Relaxed structures from a DFT study of Al(CH3)3 adsorbed on Rh(111) precovered with 6.0 Cl per nm²

They can include metastable forms and reference structures, such as a clean host or a free molecule. Learned potentials proposed many of the starting structures, and made any amorphous part.

A slab (AlC3Cl6H9Rh64), relaxed in rev-vdW-DF2 with the first 32 atoms held:
83
Lattice="10.7803 0 0 -5.3901 9.336 0 0 0 25" pbc="T T F"
Rh 0 1.556 6
Rh 2.695 1.556 6
Rh 5.39 1.556 6
Rh 8.085 1.556 6
Rh -1.347 3.89 6
Rh 1.347 3.89 6
Rh 4.043 3.89 6
Rh 6.738 3.89 6
Rh -2.695 6.224 6
Rh 0 6.224 6
Rh 2.695 6.224 6
Rh 5.39 6.224 6
Rh -4.043 8.558 6
Rh -1.348 8.558 6
Rh 1.348 8.558 6
Rh 4.043 8.558 6
Rh 1.347 0.778 8.2
Rh 4.043 0.778 8.2
Rh 6.738 0.778 8.2
Rh 9.433 0.778 8.2
Rh 0 3.112 8.2
Rh 2.695 3.112 8.2
Rh 5.39 3.112 8.2
Rh 8.085 3.112 8.2
Rh -1.347 5.446 8.2
Rh 1.347 5.446 8.2
Rh 4.043 5.446 8.2
Rh 6.738 5.446 8.2
Rh -2.695 7.78 8.2
Rh 0 7.78 8.2
Rh 2.695 7.78 8.2
Rh 5.39 7.78 8.2
Rh 6.738 2.337 10.349
Rh -0.002 4.662 10.345
Rh 0.002 0.004 10.402
Rh 2.682 0.005 10.422
Rh 5.378 0.009 10.354
Rh 8.079 0.012 10.371
Rh -1.339 2.332 10.414
Rh 1.337 2.327 10.41
Rh 4.035 2.329 10.361
Rh 2.704 4.664 10.353
Rh 5.387 4.669 10.402
Rh 8.068 4.674 10.36
Rh -4.049 7.019 10.428
Rh -1.358 7.008 10.373
Rh 1.35 7.007 10.354
Rh 4.056 6.989 10.377
Rh 5.399 1.557 12.509
Rh -1.358 3.898 12.533
Rh 1.339 3.894 12.509
Rh 6.724 3.877 12.539
Rh -2.71 6.223 12.541
Rh 0.005 6.233 12.487
Rh 2.725 6.249 12.532
Rh 4.001 8.547 12.486
Rh -1.34 8.569 12.546
Rh 1.35 8.573 12.545
Rh 8.091 1.541 12.553
Rh 2.691 1.558 12.553
Rh 4.052 3.869 12.551
Rh 5.376 6.226 12.586
Rh -0.012 1.59 12.734
Rh -4.021 8.556 12.746
Cl 1.52 5.455 14.415
Cl 6.982 2.374 14.48
Cl -1.844 5.192 14.522
Cl -0.004 8.565 14.537
Cl 3.461 2.575 14.557
Al 5.089 9.189 14.585
H 0.566 2.986 14.828
Cl 5.268 5.789 14.847
C 0.01 2.041 14.858
H -2.949 7.63 14.908
C -3.586 8.521 14.88
H 2.389 0.066 15.174
H -0.987 2.235 15.277
H 0.611 1.464 15.6
H -4.296 8.268 15.709
H 8.452 0.18 16.094
H 3.546 7.8 16.1
C 3.924 8.831 16.126
H 4.449 8.985 17.083

A slab (AlC3Cl6H9Rh64), relaxed in rev-vdW-DF2 with the first 32 atoms held:
83
Lattice="10.7803 0 0 -5.3901 9.336 0 0 0 25" pbc="T T F"
Rh 0 1.556 6
Rh 2.695 1.556 6
Rh 5.39 1.556 6
Rh 8.085 1.556 6
Rh -1.347 3.89 6
Rh 1.347 3.89 6
Rh 4.043 3.89 6
Rh 6.738 3.89 6
Rh -2.695 6.224 6
Rh 0 6.224 6
Rh 2.695 6.224 6
Rh 5.39 6.224 6
Rh -4.043 8.558 6
Rh -1.348 8.558 6
Rh 1.348 8.558 6
Rh 4.043 8.558 6
Rh 1.347 0.778 8.2
Rh 4.043 0.778 8.2
Rh 6.738 0.778 8.2
Rh 9.433 0.778 8.2
Rh 0 3.112 8.2
Rh 2.695 3.112 8.2
Rh 5.39 3.112 8.2
Rh 8.085 3.112 8.2
Rh -1.347 5.446 8.2
Rh 1.347 5.446 8.2
Rh 4.043 5.446 8.2
Rh 6.738 5.446 8.2
Rh -2.695 7.78 8.2
Rh 0 7.78 8.2
Rh 2.695 7.78 8.2
Rh 5.39 7.78 8.2
Rh 2.674 0.016 10.403
Rh 8.095 0.02 10.368
Rh -1.342 2.336 10.401
Rh 1.339 2.314 10.374
Rh 4.038 2.333 10.357
Rh 6.73 2.334 10.377
Rh 0.006 4.653 10.362
Rh 2.702 4.682 10.361
Rh 5.396 4.669 10.4
Rh 8.075 4.675 10.36
Rh -4.042 7.019 10.425
Rh -1.365 7.023 10.367
Rh 1.34 6.998 10.355
Rh 4.067 7.003 10.371
Rh 0.006 9.332 10.358
Rh 5.372 9.331 10.435
Rh 5.39 1.529 12.523
Rh 2.666 1.553 12.527
Rh -1.332 3.889 12.504
Rh 1.349 3.896 12.517
Rh 4.068 3.91 12.516
Rh -2.703 6.25 12.531
Rh 0.006 6.224 12.514
Rh 2.679 6.204 12.508
Rh 1.337 8.546 12.494
Rh -1.333 8.576 12.54
Rh 8.076 1.558 12.568
Rh 6.715 3.868 12.556
Rh 5.408 6.208 12.583
Rh 4.035 8.561 12.574
Rh -0.021 1.592 12.751
Rh -4.012 8.555 12.753
Cl 2.783 3.226 14.402
Cl -1.288 5.572 14.431
Cl 2.419 7.58 14.424
Cl 4.829 0.355 14.548
Cl 7.429 2.702 14.553
Al 5.241 9.25 14.658
H 0.068 3.218 14.775
Cl 5.376 5.679 14.834
H -2.577 7.92 14.796
C -0.072 2.133 14.853
C -3.535 8.441 14.881
H 2.095 0.049 15.405
H -1.03 1.994 15.373
H 0.768 1.807 15.499
H -4.138 7.761 15.511
C 4.501 8.938 16.448
H 8.895 0.059 16.555
H 4.409 7.864 16.662
H 10.552 0.051 17.208

A slab (AlC3Cl6H9Rh64), relaxed in rev-vdW-DF2 with the first 32 atoms held:
83
Lattice="10.7803 0 0 -5.3901 9.336 0 0 0 25" pbc="T T F"
Rh 0 1.556 6
Rh 2.695 1.556 6
Rh 5.39 1.556 6
Rh 8.085 1.556 6
Rh -1.347 3.89 6
Rh 1.347 3.89 6
Rh 4.043 3.89 6
Rh 6.738 3.89 6
Rh -2.695 6.224 6
Rh 0 6.224 6
Rh 2.695 6.224 6
Rh 5.39 6.224 6
Rh -4.043 8.558 6
Rh -1.348 8.558 6
Rh 1.348 8.558 6
Rh 4.043 8.558 6
Rh 1.347 0.778 8.2
Rh 4.043 0.778 8.2
Rh 6.738 0.778 8.2
Rh 9.433 0.778 8.2
Rh 0 3.112 8.2
Rh 2.695 3.112 8.2
Rh 5.39 3.112 8.2
Rh 8.085 3.112 8.2
Rh -1.347 5.446 8.2
Rh 1.347 5.446 8.2
Rh 4.043 5.446 8.2
Rh 6.738 5.446 8.2
Rh -2.695 7.78 8.2
Rh 0 7.78 8.2
Rh 2.695 7.78 8.2
Rh 5.39 7.78 8.2
Rh 8.086 0 10.341
Rh 6.736 7 10.346
Rh 0.001 0.004 10.396
Rh 1.357 2.33 10.376
Rh 4.04 2.339 10.357
Rh 6.73 2.331 10.39
Rh 9.422 2.336 10.364
Rh -2.691 4.66 10.414
Rh -0.006 4.673 10.365
Rh 2.693 4.659 10.407
Rh 5.385 4.679 10.369
Rh -1.339 6.999 10.406
Rh 1.345 7.006 10.364
Rh 4.036 6.997 10.401
Rh -2.705 9.33 10.361
Rh 0 9.333 10.356
Rh 0.014 1.531 12.532
Rh 5.395 1.548 12.509
Rh 2.683 1.554 12.543
Rh 8.07 1.562 12.546
Rh 1.374 3.868 12.535
Rh 5.386 6.25 12.543
Rh -1.338 8.535 12.528
Rh -4.06 8.556 12.549
Rh 1.358 8.571 12.529
Rh -1.376 3.895 12.56
Rh 4.047 3.919 12.571
Rh 6.742 3.898 12.564
Rh -2.678 6.219 12.565
Rh 0 6.246 12.566
Rh 2.697 6.225 12.568
Rh 4.037 8.57 12.556
Cl 8.18 0.112 14.45
Cl 3.97 0.692 14.4
Cl -0.07 3.023 14.408
Cl -3.898 7.07 14.447
Cl 1.335 6.186 14.536
Cl 5.39 3.812 14.575
H 4.041 6.896 15.571
H 2.45 3.686 16.078
C 4.218 6.71 16.644
H 3.405 2.484 16.985
C 3.091 3.539 16.963
Al 4.612 4.804 16.979
H 5.028 7.384 16.964
H 3.297 7.019 17.168
H 7.187 4.854 17.297
H 6.574 3.219 17.65
H 2.453 3.711 17.848
C 6.354 4.293 17.752
H 6.369 4.526 18.831

A slab (Cl6Rh64), relaxed in rev-vdW-DF2 with the first 32 atoms held:
70
Lattice="10.7803 0 0 -5.3901 9.336 0 0 0 25" pbc="T T F"
Rh 0 1.556 6
Rh 2.695 1.556 6
Rh 5.39 1.556 6
Rh 8.085 1.556 6
Rh -1.347 3.89 6
Rh 1.347 3.89 6
Rh 4.043 3.89 6
Rh 6.738 3.89 6
Rh -2.695 6.224 6
Rh 0 6.224 6
Rh 2.695 6.224 6
Rh 5.39 6.224 6
Rh -4.043 8.558 6
Rh -1.348 8.558 6
Rh 1.348 8.558 6
Rh 4.043 8.558 6
Rh 1.347 0.778 8.2
Rh 4.043 0.778 8.2
Rh 6.738 0.778 8.2
Rh 9.433 0.778 8.2
Rh 0 3.112 8.2
Rh 2.695 3.112 8.2
Rh 5.39 3.112 8.2
Rh 8.085 3.112 8.2
Rh -1.347 5.446 8.2
Rh 1.347 5.446 8.2
Rh 4.043 5.446 8.2
Rh 6.738 5.446 8.2
Rh -2.695 7.78 8.2
Rh 0 7.78 8.2
Rh 2.695 7.78 8.2
Rh 5.39 7.78 8.2
Rh 6.735 2.333 10.345
Rh -0.001 0.003 10.361
Rh 5.385 0.008 10.357
Rh -1.354 2.348 10.39
Rh 1.349 2.343 10.388
Rh 4.045 2.328 10.357
Rh -0.001 4.668 10.354
Rh 2.702 4.666 10.357
Rh 5.384 4.674 10.419
Rh 8.069 4.672 10.363
Rh -4.038 6.998 10.381
Rh -1.347 7.002 10.382
Rh 1.341 7.006 10.361
Rh 4.032 6.997 10.384
Rh -2.7 9.334 10.423
Rh 2.702 9.327 10.413
Rh -0.008 1.577 12.524
Rh 5.405 1.56 12.517
Rh 1.328 3.873 12.53
Rh 6.718 3.882 12.546
Rh 0.002 6.232 12.502
Rh 2.715 6.228 12.539
Rh 8.111 1.548 12.561
Rh 2.68 1.552 12.569
Rh -1.357 3.885 12.558
Rh 4.055 3.866 12.56
Rh -2.712 6.218 12.554
Rh 5.38 6.197 12.558
Rh -4.023 8.581 12.557
Rh -1.357 8.573 12.564
Rh 1.342 8.576 12.563
Rh 4.018 8.575 12.558
Cl 1.494 5.425 14.41
Cl 5.382 7.785 14.411
Cl 6.939 2.363 14.462
Cl 3.415 2.623 14.548
Cl -1.902 5.202 14.524
Cl -0.043 8.54 14.538
